Relaxed structures from a DFT study of N on O's site in amorphous In-Ga-Zn oxide (In:Ga:Zn = 2:1:1)

They can include metastable forms and reference structures, such as a clean host or a free molecule. Learned potentials proposed many of the starting structures, and made any amorphous part.

A periodic cell (Ga18In36NO98Zn18, charge -1), relaxed in HSE06:
171
Lattice="12.999 0 0 0 12.999 0 0 0 12.999" pbc="T T T"
In 7.466 9.356 0.023
O 5.534 9.974 0.097
In 6.634 0.457 0.159
In 10.109 4.588 0.27
O 9.521 9.487 0.357
O 7.872 11.759 0.399
In 3.593 2.448 0.535
O 0.715 10.327 0.455
In 0.498 4.756 0.727
In 10.576 1.261 0.912
In 6.509 3.724 0.893
O 8.256 4.943 0.923
In 2.45 11.88 0.898
O 10.762 12.216 0.877
O 4.503 4.287 1.018
In 0.123 8.252 1.064
O 5.456 1.654 1.333
O 11.721 3.428 1.417
O 12.443 6.324 1.582
O 8.493 0.974 1.724
Ga 7.966 6.681 1.68
O 0.694 12.892 1.698
Zn 3.785 8.051 1.755
Zn 5.489 10.78 1.826
In 12.339 11.259 1.844
O 1.921 7.831 2.037
Ga 8.377 12.12 2.17
O 9.716 6.886 2.272
O 11.837 9.276 2.3
O 7.61 8.761 2.375
In 9.761 9.05 2.387
O 3.888 11.909 2.385
O 2.916 2.014 2.672
O 1.628 4.809 2.665
O 6.671 11.92 2.845
Zn 4.655 0.785 2.912
O 7.131 3.678 2.918
O 6.563 6.447 2.915
O 11.046 1.27 2.973
O 4.82 9.174 2.954
O 9.591 11.158 3.143
Ga 11.834 2.918 3.195
Zn 1.401 0.756 3.25
In 11.349 6.224 3.351
Ga 1.707 6.577 3.365
In 7.965 1.933 3.518
Ga 6.294 8.225 3.603
Ga 2.127 3.371 3.685
O 0.459 2.436 4.013
Zn 3.793 10.715 3.97
O 12.528 11.34 4.04
O 11.126 4.32 4.069
Ga 6.947 5.053 4.102
O 6.003 1.307 4.28
O 0.123 6.842 4.257
O 3.188 6.826 4.407
In 10.781 12.712 4.362
O 9.962 8.766 4.537
O 8.625 0.197 4.61
O 2.167 12.806 4.693
O 2.54 9.714 4.997
Zn 11.593 9.787 4.983
Zn 8.969 10.417 4.983
In 6.629 12.31 4.992
O 9.043 2.829 5.097
O 2.879 3.634 5.302
O 5.617 4.559 5.265
O 8.223 5.794 5.254
O 4.681 11.837 5.277
Zn 3.824 5.313 5.395
O 5.879 7.884 5.385
O 7.159 10.286 5.373
In 1.151 11.184 5.5
Zn 5.494 2.651 5.603
O 10.922 6.394 5.818
Zn 9.28 7.456 5.801
O 10.437 11.247 5.914
O 11.654 0.618 6.004
Zn 12.926 2.057 5.972
In 10.095 4.419 5.956
Ga 12.652 7.055 6.022
In 3.698 8.242 5.995
Ga 3.455 12.973 6.032
O 12.665 8.857 6.269
In 8.623 1.354 6.441
Zn 6.787 6.458 6.523
O 4.296 1.454 6.757
Ga 6.704 9.388 6.893
O 1.377 1.405 7.001
O 11.835 3.409 7.046
O 7.195 12.815 7.022
O 6.932 2.44 7.054
Zn 2.697 2.744 7.081
O 3.759 6.361 7.106
O 0.705 6.131 7.16
O 2.666 11.798 7.216
O 8.038 8.065 7.261
O 0.051 11.443 7.277
Ga 11.313 12.233 7.323
O 5.021 9.075 7.614
O 9.051 4.337 7.766
O 2.374 8.838 7.844
Zn 0.539 9.559 7.846
O 9.861 0.611 7.888
O 6.373 5.409 8.034
Ga 7.269 3.819 8.213
In 5.776 0.957 8.313
Zn 11.337 2.002 8.354
In 12.864 4.757 8.441
O 2.608 4.05 8.517
In 2.248 6.854 8.505
O 7.343 10.367 8.503
In 1.304 12.947 8.49
In 4.495 4.874 8.618
In 3.618 10.469 8.591
O 10.39 11.059 8.641
In 8.545 12.117 8.601
O 12.234 0.312 9.07
O 5.444 2.99 9.105
O 11.125 5.586 9.226
O 4.806 12.193 9.161
In 8.357 8.746 9.393
Zn 5.238 7.838 9.529
Ga 9.629 4.511 9.553
O 12.971 9.349 9.635
O 7.356 0.417 9.746
O 2.546 1.13 9.732
O 0.216 3.178 9.716
Ga 11.292 9.959 9.798
O 10.456 2.811 9.917
O 0.851 6.211 9.874
O 3.959 6.417 9.944
O 2.029 11.418 9.881
O 7.927 3.625 9.956
O 10.264 8.466 10.097
O 7.027 7.414 10.178
O 4.821 9.596 10.335
In 2.179 3.035 10.387
In 6.255 11.254 10.445
Ga 11.535 12.899 10.715
In 8.676 1.848 10.847
In 11.277 6.766 10.905
Zn 5.872 3.294 10.954
In 3.467 12.737 11.004
O 9.712 12.988 11.033
O 8.024 10.256 11.072
O 9.299 5.668 11.181
O 2.373 8.5 11.214
O 11.661 11.105 11.245
In 1.081 10.14 11.306
In 12.013 3.035 11.396
Ga 1.357 7.006 11.435
O 3.836 3.51 11.527
Ga 7.526 6.213 11.511
O 5.432 12.591 11.775
O 6.152 5.045 11.878
O 12.745 7.803 12.028
Ga 4.057 9.207 12.035
O 12.173 1.007 12.057
O 11.789 5.016 12.144
O 7.045 2.297 12.241
In 4.093 5.576 12.346
O 3.067 10.805 12.255
In 9.687 11.252 12.305
O 9.949 2.632 12.508
O 0.964 3.089 12.51
O 1.986 5.786 12.615
N 2.737 0.675 12.784
Zn 0.887 1.134 12.926
O 7.567 7.311 12.991
O 4.312 7.584 12.986
